Relaxed point defects in ZnBeGe2N4 (I-4)

Each is one defect in a periodic cell, named by the atoms that it adds and removes. Nearby atoms may have rearranged, and its site needn't be the most stable one. Unless it was free, the lattice is the bulk crystal's, which may come from another functional.

One N vacancy (Be10Ge20N39Zn10, charge -1), loosely relaxed in r2SCAN:
79
Lattice="4.3519 0 8.6473 -8.7038 4.3519 0 -4.3519 -8.7038 0" pbc="T T T"
Ge -2.169 -2.18 0.006
Zn -8.726 -0.013 0.024
Zn -4.34 -0.016 0.004
Ge -6.528 2.179 0.018
Zn -8.665 4.334 0.029
N -7.578 -5.548 1.146
N -9.702 -3.147 1.058
N -5.431 -7.496 1.165
N -3.255 -5.552 1.168
N -5.453 -3.174 1.161
N -1.112 -3.17 1.19
N -7.588 -1.189 1.165
N -3.215 -1.175 1.181
N -5.443 1.163 1.157
N -7.568 3.161 1.179
Be -4.527 -6.313 1.996
Be -8.718 -2.185 2.128
Ge -2.183 -4.356 2.181
Ge -10.828 -4.266 2.222
Ge -6.559 -4.331 2.152
Be -4.34 -2.163 2.171
Ge -6.522 0 2.162
Ge -2.123 0 2.193
Be -8.666 2.219 2.185
Be -4.327 2.151 2.159
N -5.26 3.197 3.138
N -5.365 -5.397 3.155
N -7.721 -3.277 3.162
N -3.348 -3.262 3.173
N -9.769 -1.135 3.177
N -5.339 -1.071 3.164
N -0.902 -0.994 3.196
N -7.721 1.042 3.164
N -3.325 1.059 3.164
Zn -2.36 -6.782 4.204
Ge -8.705 -4.395 4.308
Ge -0.032 -4.39 4.307
Ge -4.338 -4.349 4.331
Zn -6.528 -2.178 4.32
Zn -2.119 -2.117 4.318
Ge -4.344 0.007 4.325
Zn -6.543 2.207 4.302
Ge 0.078 0.237 4.377
Zn -2.158 2.156 4.358
N -3.284 -5.379 5.462
N -7.628 -5.348 5.502
N -9.796 -3.392 5.454
N -5.427 -3.368 5.485
N -1.074 -3.37 5.471
N -7.647 -1.006 5.474
N -3.289 -0.997 5.491
N 1.065 -0.993 5.498
N -5.425 0.998 5.481
N -1.181 0.977 5.622
Ge -8.723 -2.202 6.449
Ge -4.386 -6.538 6.489
Be -6.537 -4.359 6.493
Be -2.178 -4.36 6.45
Ge -4.356 -2.179 6.481
Ge -0.002 -2.166 6.46
Be -6.534 0.006 6.474
Be -2.216 0.005 6.537
Be 2.162 -0.025 6.479
Ge -4.354 2.171 6.499
N -5.542 -5.452 7.494
N -1.178 -5.465 7.46
N -3.148 -3.253 7.452
N -7.536 -3.246 7.474
N 1.183 -3.247 7.484
N -5.548 -1.096 7.468
N -1.179 -1.117 7.498
N 3.176 -1.099 7.501
N -3.209 1.096 7.528
N 1.179 1.098 7.484
Ge -2.175 -6.534 8.619
Zn -4.326 -4.375 8.612
Zn -0.006 -4.345 8.616
Ge -6.509 -2.198 8.637
Ge -2.175 -2.185 8.639

One Ge vacancy (Be10Ge19N40Zn10, charge -4), loosely relaxed in r2SCAN:
79
Lattice="4.3519 0 8.6473 -8.7038 4.3519 0 -4.3519 -8.7038 0" pbc="T T T"
Zn -4.344 -4.352 0.007
Ge -10.893 -2.191 0.014
Ge -2.164 -2.157 0.011
Zn -8.706 -0.001 0.001
Zn -0.004 0.001 0.023
N -7.587 -5.547 1.149
N -5.463 1.199 1.13
N -5.426 -7.487 1.204
N -3.249 -5.535 1.182
N -9.814 -3.163 1.183
N -5.463 -3.174 1.164
N -1.11 -3.188 1.164
N -7.593 -1.185 1.162
N -3.25 -1.18 1.163
N -7.62 3.14 1.192
Be -4.342 -2.171 2.147
Ge -6.517 0.024 2.129
Be -4.347 2.172 2.132
Be -4.359 -6.534 2.202
Ge -10.908 -4.358 2.163
Ge -6.517 -4.386 2.161
Ge -2.194 -4.345 2.191
Be -8.72 -2.174 2.161
Be -0.005 -2.163 2.16
Ge -2.157 0.012 2.159
N -7.705 -3.287 3.143
N -3.392 -3.252 3.131
N -5.358 -1.062 3.141
N -0.979 -1.097 3.131
N -3.371 1.08 3.14
N -5.342 3.28 3.146
N -3.359 -7.639 3.187
N -5.337 -5.415 3.188
N -9.688 -1.072 3.155
N -7.698 1.069 3.152
Ge -8.7 -4.355 4.313
Ge -0.01 -4.34 4.317
Zn -6.531 -2.173 4.309
Zn -2.176 -2.172 4.308
Ge -4.333 -0.008 4.307
Zn -6.518 2.179 4.317
Zn -2.268 -6.523 4.427
Ge -4.309 -4.384 4.399
Ge -0.047 0.029 4.386
Zn -2.086 2.156 4.418
N -3.128 -5.181 5.435
N -1.219 0.824 5.436
N -7.65 -5.354 5.467
N -9.748 -3.355 5.468
N -5.47 -3.353 5.477
N -1.021 -3.304 5.482
N -7.636 -0.98 5.477
N -3.334 -1.048 5.481
N 1.115 -0.997 5.476
N -5.415 0.974 5.477
Be -2.16 -0.013 6.448
Ge -0.037 -6.496 6.484
Be -6.548 -4.367 6.516
Be -2.199 -4.34 6.455
Ge -4.39 -2.212 6.486
Ge 0.034 -2.138 6.484
Be -6.529 0.002 6.486
Be 2.193 0.025 6.516
Ge -4.315 2.145 6.483
N -1.178 -5.411 7.491
N -5.691 -5.295 7.526
N -7.582 -3.197 7.493
N -3.186 -3.229 7.501
N 1.198 -3.24 7.494
N -5.552 -1.11 7.495
N -1.175 -1.124 7.495
N 1.352 0.96 7.53
N -3.171 1.066 7.491
N -5.476 3.201 7.487
Zn 0.019 0.092 8.543
Ge -2.201 -6.577 8.582
Zn -4.367 -4.443 8.565
Ge -2.174 -2.182 8.642
Ge -2.14 2.236 8.567

One Ge vacancy (Be10Ge19N40Zn10, charge -3, atomic moments summing to 0.7 μB), loosely relaxed in r2SCAN:
79
Lattice="4.3519 0 8.6473 -8.7038 4.3519 0 -4.3519 -8.7038 0" pbc="T T T"
Zn -4.343 -4.352 0.007
Ge -10.892 -2.184 0.01
Ge -2.165 -2.159 0.01
Zn -8.71 -0.001 0.005
Zn -0.009 0.006 0.016
N -7.586 -5.549 1.145
N -5.459 1.197 1.134
N -5.433 -7.489 1.192
N -3.246 -5.535 1.179
N -9.812 -3.173 1.169
N -5.46 -3.174 1.164
N -1.11 -3.182 1.17
N -7.596 -1.186 1.163
N -3.247 -1.178 1.165
N -7.614 3.15 1.179
Ge -6.52 0.018 2.133
Be -4.345 2.175 2.135
Be -4.359 -6.529 2.194
Ge -10.903 -4.356 2.166
Ge -6.516 -4.381 2.158
Ge -2.191 -4.348 2.189
Be -8.718 -2.181 2.159
Be -4.343 -2.172 2.152
Be 0 -2.166 2.161
Ge -2.158 0.014 2.157
N -7.704 -3.288 3.142
N -3.387 -3.259 3.138
N -5.355 -1.061 3.143
N -0.975 -1.078 3.143
N -3.363 1.082 3.149
N -5.344 3.28 3.148
N -3.36 -7.634 3.185
N -5.337 -5.415 3.186
N -9.696 -1.079 3.162
N -7.7 1.069 3.152
Ge -8.701 -4.353 4.312
Ge -0.009 -4.343 4.318
Zn -6.532 -2.173 4.307
Zn -2.173 -2.174 4.307
Ge -4.337 -0.008 4.309
Zn -6.519 2.177 4.319
Zn -6.453 -6.54 4.398
Zn -2.259 -6.522 4.42
Ge -4.317 -4.376 4.392
Ge -0.024 0.026 4.384
N -3.138 -5.192 5.447
N -1.227 0.833 5.438
N -7.649 -5.354 5.468
N -9.751 -3.359 5.469
N -5.465 -3.351 5.478
N -1.027 -3.311 5.481
N -7.634 -0.983 5.477
N -3.324 -1.041 5.478
N 1.111 -0.998 5.48
N -5.415 0.976 5.477
Ge -0.031 -6.501 6.481
Be -6.556 -4.353 6.497
Be -2.191 -4.334 6.463
Ge -4.383 -2.205 6.485
Ge 0.03 -2.146 6.486
Be -6.53 0.002 6.485
Be -2.17 -0.023 6.466
Be 2.195 0.018 6.509
Ge -4.324 2.148 6.482
N -1.173 -5.416 7.488
N -5.69 -5.294 7.529
N -7.57 -3.206 7.491
N -3.183 -3.231 7.499
N 1.196 -3.24 7.494
N -5.548 -1.108 7.492
N -1.176 -1.122 7.496
N 1.337 0.962 7.522
N -3.174 1.068 7.49
N -5.482 3.206 7.486
Ge -2.198 -6.569 8.578
Zn -4.356 -4.431 8.578
Ge -2.174 -2.182 8.645
Zn 0.02 0.078 8.56
Ge -2.153 2.209 8.582

One interstitial N atom (Be10Ge20N41Zn10, charge +1), loosely relaxed in r2SCAN:
81
Lattice="4.3519 0 8.6473 -8.7038 4.3519 0 -4.3519 -8.7038 0" pbc="T T T"
Ge -10.88 -2.18 0.036
Ge -2.158 -2.167 0.005
Zn -8.709 0.006 0.003
Zn -4.324 -8.683 0.055
N -5.573 -7.495 1.084
N -7.624 -5.518 1.134
N -3.236 -5.412 1.113
N -5.479 -3.143 1.146
N -9.754 -3.168 1.165
N -1.075 -3.139 1.172
N -7.602 -1.172 1.164
N -3.243 -1.188 1.161
N -5.432 1.168 1.154
N -7.541 3.144 1.167
Be -4.653 -6.276 1.981
Ge -10.647 -4.523 2.094
Ge -6.602 -4.284 2.126
Ge -2.187 0.005 2.149
Ge -2.166 -4.293 2.165
Be -8.704 -2.156 2.165
Be -4.361 -2.157 2.156
Ge -6.516 0.001 2.156
Be -4.293 2.127 2.164
Be -8.663 2.181 2.165
N -3.563 -7.338 2.305
N -5.433 -5.34 3.133
N -7.744 -3.243 3.172
N -3.364 -3.248 3.157
N -9.715 -1.056 3.157
N -5.343 -1.067 3.162
N -0.952 -1.031 3.15
N -7.695 1.074 3.161
N -3.339 1.054 3.164
N -5.213 3.168 3.193
N -3.06 -7.923 3.334
Zn -6.539 -6.511 4.302
Ge -8.665 -4.366 4.343
Ge -4.38 -4.319 4.292
Zn -6.526 -2.164 4.325
Zn -2.171 -2.163 4.321
Ge -8.686 0.005 4.32
Ge -4.35 0.002 4.327
Zn -6.5 2.146 4.332
Zn -2.07 -6.453 4.44
Ge -0.041 -0.085 4.454
N -3.315 -5.342 5.438
N -7.607 -5.345 5.51
N -9.753 -3.381 5.503
N -5.432 -3.354 5.487
N -1.066 -3.356 5.471
N -7.628 -0.99 5.492
N -3.277 -0.992 5.48
N 1.095 -1.044 5.521
N -5.409 0.984 5.508
N -1.095 1.008 5.473
Ge -4.374 -6.515 6.459
Be -6.527 -4.347 6.496
Be -2.18 -4.324 6.458
Ge -8.68 -2.174 6.502
Ge -4.364 -2.164 6.478
Ge 0 -2.205 6.51
Be -6.516 -0.005 6.5
Be -2.204 -0.008 6.487
Be 2.193 -0.01 6.502
Ge -4.343 2.18 6.497
N -1.197 -5.443 7.449
N 1.152 1.105 7.431
N -5.534 -5.455 7.473
N -7.517 -3.24 7.513
N -3.161 -3.232 7.451
N 1.201 -3.248 7.494
N -5.536 -1.111 7.503
N -1.18 -1.098 7.469
N 3.194 -1.093 7.505
N -3.165 1.092 7.48
Ge -2.248 -6.497 8.573
Zn -4.335 -4.33 8.585
Zn -0.045 -4.3 8.603
Ge -2.191 -2.151 8.629
Zn 0.013 -0.007 8.635
Ge -2.153 2.143 8.626

One interstitial N atom (Be10Ge20N41Zn10, charge +3), loosely relaxed in r2SCAN:
81
Lattice="4.3519 0 8.6473 -8.7038 4.3519 0 -4.3519 -8.7038 0" pbc="T T T"
N -5.596 -7.756 1.078
N -5.484 -3.119 1.131
N -1.058 -3.078 1.126
N -3.32 -1.243 1.121
N -7.573 3.165 1.143
N -7.583 -5.546 1.171
N -9.846 -3.124 1.195
N -7.616 -1.15 1.166
N -5.447 1.191 1.158
N -3.305 -5.24 1.307
N -4.27 -5.77 2.042
Be -4.458 -7.329 2.075
Ge -6.635 -4.226 2.055
Be -8.73 -2.096 2.148
Be -4.399 -2.128 2.147
Ge -10.819 -4.434 2.156
Ge -2.288 -0.132 2.176
Ge -6.533 0.03 2.162
Be -8.664 2.215 2.157
Be -4.348 2.154 2.167
Ge -2.057 -4.08 2.275
N -5.118 -5.246 2.98
N -3.336 -7.778 3.165
N -7.724 -3.245 3.162
N -3.337 -3.13 3.21
N -5.36 -1.053 3.152
N -1.005 -1.09 3.166
N -9.733 -1.007 3.155
N -7.719 1.094 3.163
N -3.352 1.059 3.153
N -5.299 3.252 3.167
Zn -2.196 -6.531 4.274
Ge -8.696 -4.348 4.323
Ge 0.017 -4.327 4.348
Zn -6.53 -2.143 4.322
Ge -4.376 0.007 4.326
Zn -6.52 2.174 4.327
Zn -2.167 2.16 4.282
Ge -4.251 -4.196 4.4
Zn -2.146 -2.1 4.438
Ge -0.016 -0.063 4.367
N -7.589 -5.338 5.445
N -1.063 1.026 5.446
N -3.27 -5.336 5.459
N -1.073 -3.363 5.517
N -9.784 -3.348 5.456
N -5.441 -3.328 5.499
N -7.638 -0.989 5.492
N -3.313 -0.957 5.518
N 1.077 -1.012 5.5
N -5.433 0.99 5.487
Ge -4.357 -6.51 6.468
Ge -0.021 -6.518 6.463
Be -6.512 -4.361 6.476
Be -2.181 -4.336 6.499
Ge -0.007 -2.161 6.493
Ge -4.373 -2.133 6.517
Be -6.54 0.016 6.479
Be -2.194 0.036 6.481
Be 2.174 0.007 6.46
Ge -4.338 2.169 6.45
N 3.167 -1.11 7.421
N -1.185 -5.476 7.514
N -5.528 -5.44 7.477
N -7.56 -3.223 7.506
N -3.192 -3.224 7.495
N 1.19 -3.246 7.478
N -5.575 -1.064 7.527
N -1.192 -1.07 7.456
N -3.165 1.116 7.468
N 1.165 1.11 7.451
Zn -0.107 -4.214 8.527
Ge -2.2 -6.569 8.633
Zn -4.369 -4.342 8.638
Ge -6.522 -2.197 8.627
Ge -2.209 -2.099 8.615
Ge 2.176 -2.144 8.607
Zn -4.344 0.039 8.646
Zn -0.011 0.019 8.627
Ge -2.159 2.165 8.627
Zn -4.339 4.262 8.572

One interstitial N atom (Be10Ge20N41Zn10, charge -1), loosely relaxed in r2SCAN:
81
Lattice="4.3519 0 8.6473 -8.7038 4.3519 0 -4.3519 -8.7038 0" pbc="T T T"
Zn -13.033 -4.355 0.002
Zn -4.371 -4.337 0.002
Ge -10.874 -2.179 0.001
Ge -2.167 -2.188 0
Zn -8.726 -0.006 0.007
N -5.469 -7.509 1.109
N -7.606 -5.533 1.122
N -3.252 -5.521 1.137
N -9.749 -3.176 1.094
N -5.441 1.156 1.137
N -7.565 3.115 1.101
N -1.104 -3.173 1.174
N -5.484 -3.149 1.155
N -7.61 -1.172 1.172
N -3.228 -1.194 1.165
Ge -10.672 -4.529 2.032
Be -4.495 -6.39 2.114
Ge -6.615 -4.29 2.142
Ge -2.126 -0.007 2.148
Be -4.271 2.115 2.149
Ge -2.193 -4.355 2.162
Be -8.736 -2.164 2.164
Be -4.358 -2.173 2.162
Ge -6.523 0.007 2.16
Be -8.677 2.18 2.161
N -5.479 -5.313 3.146
N -0.947 -1.07 3.147
N -3.309 1.035 3.149
N -5.196 3.141 3.135
N -3.368 -3.283 3.158
N -7.779 -3.235 3.162
N -9.709 -1.057 3.161
N -5.347 -1.07 3.157
N -7.694 1.082 3.16
N -2.746 -8.127 3.416
N -3.879 -7.116 3.385
Ge -8.736 -4.358 4.322
Ge -4.374 -4.371 4.309
Zn -6.538 -2.177 4.316
Zn -2.16 -2.171 4.303
Ge -8.697 0.011 4.317
Ge -4.341 0.001 4.311
Ge 0.003 0.041 4.337
Zn -6.536 2.226 4.326
Zn -2.156 2.162 4.333
Zn -2.132 -6.471 4.4
N -7.64 -5.345 5.486
N -3.302 -5.297 5.538
N -5.438 -3.359 5.478
N -1.07 -3.358 5.48
N -7.629 -0.985 5.482
N -3.285 -1.008 5.469
N 1.047 -1.007 5.544
N -5.423 0.991 5.471
N -9.745 -3.366 5.55
N -1.135 0.952 5.566
Ge -4.372 -6.544 6.46
Be -6.54 -4.356 6.476
Be -2.186 -4.329 6.482
Ge -8.682 -2.173 6.499
Ge -4.365 -2.177 6.467
Ge -0.008 -2.182 6.502
Be -6.529 0.005 6.478
Be -2.198 -0.015 6.498
Be 2.169 -0.005 6.496
Ge -4.356 2.172 6.474
N -5.549 -5.469 7.461
N -1.177 -5.438 7.468
N 1.182 -3.259 7.493
N -7.506 -3.246 7.493
N -3.163 -3.222 7.465
N -5.54 -1.101 7.473
N -1.192 -1.108 7.496
N 3.179 -1.114 7.494
N -3.202 1.066 7.471
N 1.172 1.107 7.469
Ge -2.183 -6.519 8.607
Zn -4.331 -4.369 8.559
Ge -2.195 -2.156 8.645
Zn 0.027 -0.021 8.636
Ge -2.167 2.117 8.591

One interstitial N atom (Be10Ge20N41Zn10, charge -3), loosely relaxed in r2SCAN:
81
Lattice="4.3519 0 8.6473 -8.7038 4.3519 0 -4.3519 -8.7038 0" pbc="T T T"
Zn -8.789 0.049 0.049
Ge -2.2 -2.207 0.051
N -3.197 -5.593 0.866
N -7.587 -5.519 1.097
N -9.786 -3.186 1.057
N -5.457 -3.122 1.134
N -7.596 -1.109 1.121
N -5.43 1.181 1.141
N -7.565 3.11 1.113
N -5.418 -7.524 1.169
N -1.198 -3.199 1.23
N -3.264 -1.148 1.158
Be -4.064 -6.659 2.027
Ge -10.731 -4.471 2.089
Ge -6.681 -4.185 2.116
Be -0.043 -2.208 2.145
Be -8.823 -2.054 2.11
Be -4.275 2.167 2.137
Be -4.371 -2.106 2.191
Ge -6.541 0.042 2.153
Ge -2.148 -0.007 2.153
Ge -2.523 -4.499 2.293
N -7.895 -3.036 3.034
N -3.183 -7.879 3.085
N -3.875 -5.562 3.121
N -0.975 -1.074 3.147
N -9.735 -1.008 3.13
N -3.329 1.051 3.145
N -5.187 3.226 3.135
N -3.457 -3.062 3.212
N -5.389 -1.025 3.163
N -7.702 1.116 3.159
N -6.247 -4.85 3.69
Zn -2.286 -6.473 4.276
Ge -4.484 -4.352 4.278
Ge -8.506 -4.343 4.272
Ge -0.024 -4.346 4.281
Zn -6.549 -2.197 4.307
Zn -2.162 -2.164 4.307
Ge -4.348 0.007 4.31
Ge 0.081 -0.023 4.27
Zn -6.464 2.215 4.29
Zn -2.19 2.128 4.38
N -9.748 -3.384 5.424
N -0.983 0.995 5.447
N -1.053 -3.335 5.475
N -7.65 -0.974 5.467
N 1.111 -1.003 5.478
N -3.234 -0.937 5.465
N -5.439 0.983 5.474
N -7.7 -5.409 5.612
N -3.272 -5.235 5.628
N -5.415 -3.28 5.571
Ge -8.721 -2.193 6.43
Ge -4.28 -6.497 6.469
Be -6.543 -4.373 6.471
Be -2.169 -4.328 6.504
Ge 0.026 -2.165 6.466
Ge -4.295 -2.129 6.458
Be -6.541 -0.001 6.458
Be -2.15 0.023 6.453
Be 2.22 0.002 6.462
Ge -4.407 2.147 6.534
N -7.535 -3.287 7.415
N -5.478 -1.058 7.418
N -1.148 -1.063 7.449
N -5.53 -5.485 7.461
N -1.163 -5.456 7.456
N -3.121 -3.178 7.485
N 1.178 -3.235 7.471
N 3.137 -1.121 7.533
N -3.176 1.057 7.475
N 1.232 1.101 7.481
Zn -4.316 -4.35 8.547
Ge -6.465 -2.208 8.486
Ge -2.121 -6.515 8.642
Zn -8.671 -4.368 8.637
Zn -0.018 -4.344 8.619
Ge -2.157 -2.099 8.63
Zn 0.037 0.021 8.621
Ge -2.161 2.134 8.596

One interstitial N atom (Be10Ge20N41Zn10, charge +2, atomic moments summing to 0.8 μB), loosely relaxed in r2SCAN:
81
Lattice="4.3519 0 8.6473 -8.7038 4.3519 0 -4.3519 -8.7038 0" pbc="T T T"
Ge -6.543 -6.566 0.002
Ge -10.904 -2.155 0.016
N -5.595 -7.773 1.083
N -5.494 -3.105 1.116
N -1.063 -3.081 1.137
N -3.317 -1.249 1.119
N -7.568 3.158 1.146
N -7.587 -5.541 1.168
N -3.282 -5.212 1.234
N -9.849 -3.127 1.19
N -7.622 -1.144 1.161
N -5.447 1.187 1.158
N -4.315 -5.757 2.021
Be -4.447 -7.302 2.095
Ge -6.61 -4.232 2.065
Be -4.4 -2.148 2.141
Ge -10.815 -4.434 2.157
Be -8.732 -2.109 2.157
Ge -2.283 -0.141 2.177
Ge -6.535 0.025 2.161
Be -8.672 2.207 2.16
Be -4.337 2.156 2.163
Ge -2.078 -4.129 2.255
N -5.195 -5.204 3.01
N -3.32 -7.794 3.178
N -7.73 -3.237 3.152
N -3.339 -3.149 3.2
N -5.358 -1.053 3.153
N -1.009 -1.101 3.175
N -9.722 -1.014 3.165
N -7.714 1.091 3.167
N -3.345 1.054 3.155
N -5.293 3.248 3.169
Zn -6.494 -6.528 4.258
Zn -2.201 -6.53 4.274
Ge -8.693 -4.34 4.319
Ge 0.014 -4.331 4.348
Zn -6.533 -2.145 4.321
Ge -4.37 0.007 4.328
Zn -6.519 2.178 4.33
Ge -4.264 -4.221 4.383
Zn -2.159 -2.127 4.431
Ge -0.011 -0.067 4.364
N -7.583 -5.335 5.44
N -1.061 1.025 5.444
N -3.27 -5.335 5.468
N -1.07 -3.366 5.521
N -9.781 -3.348 5.46
N -5.437 -3.329 5.498
N -7.636 -0.99 5.496
N -3.313 -0.963 5.517
N 1.078 -1.011 5.503
N -5.427 0.993 5.484
Ge -4.332 2.174 6.444
Ge -4.35 -6.513 6.471
Ge -0.021 -6.519 6.473
Be -6.512 -4.345 6.482
Be -2.186 -4.343 6.502
Ge -0.006 -2.161 6.493
Ge -4.385 -2.131 6.522
Be -6.543 0.021 6.483
Be -2.191 0.034 6.475
Be 2.176 0.009 6.464
N 3.179 -1.107 7.422
N -1.188 -5.475 7.512
N -5.526 -5.439 7.475
N -7.551 -3.214 7.516
N -3.198 -3.22 7.491
N 1.192 -3.232 7.464
N -5.578 -1.059 7.532
N -1.194 -1.066 7.452
N -3.163 1.12 7.465
N 1.17 1.11 7.461
Zn -0.089 -4.219 8.531
Zn -4.368 -4.335 8.643
Ge 2.182 -2.151 8.602
Ge -2.211 -2.099 8.613
Zn -4.347 0.047 8.643
Zn -0.009 0.013 8.627
Ge -2.154 2.166 8.625
Zn -4.328 4.266 8.58

One interstitial N atom (Be10Ge20N41Zn10, charge -2, atomic moments summing to 0.8 μB), loosely relaxed in r2SCAN:
81
Lattice="4.3519 0 8.6473 -8.7038 4.3519 0 -4.3519 -8.7038 0" pbc="T T T"
Ge -6.487 -6.508 0.011
Ge -2.186 -2.198 0.035
Zn -8.77 0.046 0.029
N -3.205 -5.576 0.882
N -7.612 -5.514 1.109
N -9.79 -3.186 1.079
N -5.477 -3.114 1.136
N -7.614 -1.131 1.142
N -5.454 1.186 1.14
N -7.591 3.109 1.102
N -5.417 -7.512 1.178
N -1.188 -3.207 1.215
N -3.254 -1.15 1.15
Be -4.052 -6.669 2.036
Ge -10.767 -4.478 2.069
Ge -6.672 -4.205 2.116
Be -0.048 -2.21 2.143
Be -8.795 -2.102 2.146
Be -4.301 2.166 2.138
Be -4.373 -2.11 2.181
Ge -6.552 0.037 2.154
Ge -2.152 -0.001 2.152
Ge -2.443 -4.478 2.256
N -3.184 -7.879 3.099
N -7.861 -3.135 3.124
N -0.979 -1.071 3.144
N -3.342 1.06 3.135
N -5.253 3.215 3.135
N -3.746 -5.63 3.189
N -3.429 -3.089 3.179
N -9.719 -1.041 3.151
N -5.391 -1.031 3.16
N -7.721 1.105 3.157
N -5.881 -5.01 3.464
Zn -2.258 -6.493 4.325
Ge -8.703 -4.325 4.302
Ge -4.366 -4.328 4.319
Ge -0.028 -4.344 4.297
Zn -6.54 -2.191 4.321
Zn -2.159 -2.161 4.303
Ge -4.353 0.013 4.301
Ge 0.06 -0.018 4.278
Zn -6.513 2.194 4.303
Zn -2.2 2.164 4.338
N -1.005 1.018 5.434
N -1.1 -7.708 5.476
N -7.687 -5.342 5.505
N -5.411 -3.298 5.54
N -1.063 -3.335 5.483
N -7.65 -0.974 5.474
N 1.093 -0.993 5.487
N -3.247 -0.945 5.453
N -5.431 0.999 5.468
N -3.255 -5.241 5.662
Be -6.537 -4.347 6.447
Be -2.16 0.029 6.437
Ge -4.301 -6.499 6.48
Ge -0.015 -6.524 6.459
Be -2.165 -4.321 6.53
Ge 0.01 -2.158 6.472
Ge -4.308 -2.129 6.453
Be -6.538 0.013 6.464
Be 2.178 0.008 6.495
Ge -4.384 2.185 6.487
N -7.529 -3.277 7.416
N -5.487 -1.059 7.418
N -1.166 -1.054 7.45
N -3.185 1.082 7.444
N -5.551 -5.472 7.45
N -1.166 -5.447 7.48
N -3.139 -3.175 7.487
N 1.176 -3.225 7.471
N 3.152 -1.11 7.509
N 1.21 1.111 7.502
Zn -4.333 -4.347 8.547
Ge -6.466 -2.2 8.503
Zn -8.683 -4.353 8.632
Zn -0.022 -4.321 8.627
Ge -2.171 -2.095 8.63
Zn 0.02 0.019 8.635
Ge -2.176 2.14 8.588

One interstitial Zn atom (Be10Ge20N40Zn11, charge +2), loosely relaxed in r2SCAN:
81
Lattice="4.3519 0 8.6473 -8.7038 4.3519 0 -4.3519 -8.7038 0" pbc="T T T"
Ge -6.552 -6.565 0.016
Ge -2.16 -2.154 0.021
Zn -4.373 -0.008 0.013
Zn -8.693 4.33 0.008
N -7.653 -5.568 1.146
N -5.454 -7.536 1.167
N -3.099 -5.621 1.215
N -9.782 -3.187 1.154
N -1.06 -3.152 1.155
N -5.612 -3.104 1.206
N -7.627 -1.185 1.162
N -3.254 -1.186 1.178
N -5.475 1.166 1.165
N -7.587 3.159 1.164
Zn -4.359 -4.364 1.712
Ge -10.857 -4.374 2.148
Be -4.3 -6.706 2.155
Ge -1.961 -4.373 2.202
Ge -6.755 -4.343 2.191
Be -8.71 -2.183 2.172
Be -4.393 -2.017 2.185
Ge -6.556 0.004 2.159
Ge -2.177 -0.005 2.179
Be -4.39 2.143 2.16
Be -8.677 2.195 2.17
N -5.393 -5.369 3.149
N -3.335 -7.662 3.161
N -7.79 -3.252 3.224
N -3.332 -3.339 3.151
N -9.628 -1.109 3.232
N -0.992 -1.08 3.159
N -5.37 -1.046 3.182
N -7.718 1.07 3.176
N -3.361 1.074 3.15
N -5.346 3.258 3.158
Zn -2.181 -6.544 4.331
Zn -6.534 -2.172 4.333
Zn -2.159 -2.173 4.326
Ge -4.35 0.017 4.326
Ge 0.002 -0.006 4.316
Zn -6.527 2.169 4.327
Zn -2.194 2.16 4.33
Ge -8.753 -4.385 4.354
Ge -4.366 -4.362 4.398
Ge -8.659 0.001 4.375
N -1.109 -7.745 5.498
N -7.639 -5.353 5.483
N -3.293 -5.376 5.492
N -5.44 -3.354 5.498
N -1.066 -3.365 5.505
N -7.625 -1.008 5.537
N -3.278 -0.999 5.462
N 1.079 -0.979 5.472
N -5.416 0.996 5.487
N -1.072 0.989 5.467
Ge -4.364 -6.56 6.498
Be -6.541 -4.377 6.485
Be -2.219 -4.363 6.456
Ge -8.706 -2.251 6.459
Ge -4.351 -2.164 6.462
Ge -0.009 -2.113 6.453
Be -6.48 0.002 6.464
Be -2.186 0.015 6.466
Be 2.161 -0.007 6.503
Ge -4.355 2.175 6.495
N -1.247 -5.541 7.429
N 1.234 -3.17 7.433
N -5.544 -5.473 7.469
N -7.523 -3.275 7.485
N -3.184 -3.252 7.458
N -5.521 -1.1 7.472
N -1.195 -1.086 7.472
N 3.172 -1.099 7.496
N -3.168 1.102 7.472
N 1.164 1.078 7.503
Zn -0.006 -4.355 8.108
Zn -4.366 -4.368 8.601
Ge -6.474 -2.224 8.598
Ge -2.232 -2.138 8.596
Zn -4.337 0.005 8.619
Ge -2.178 2.164 8.642
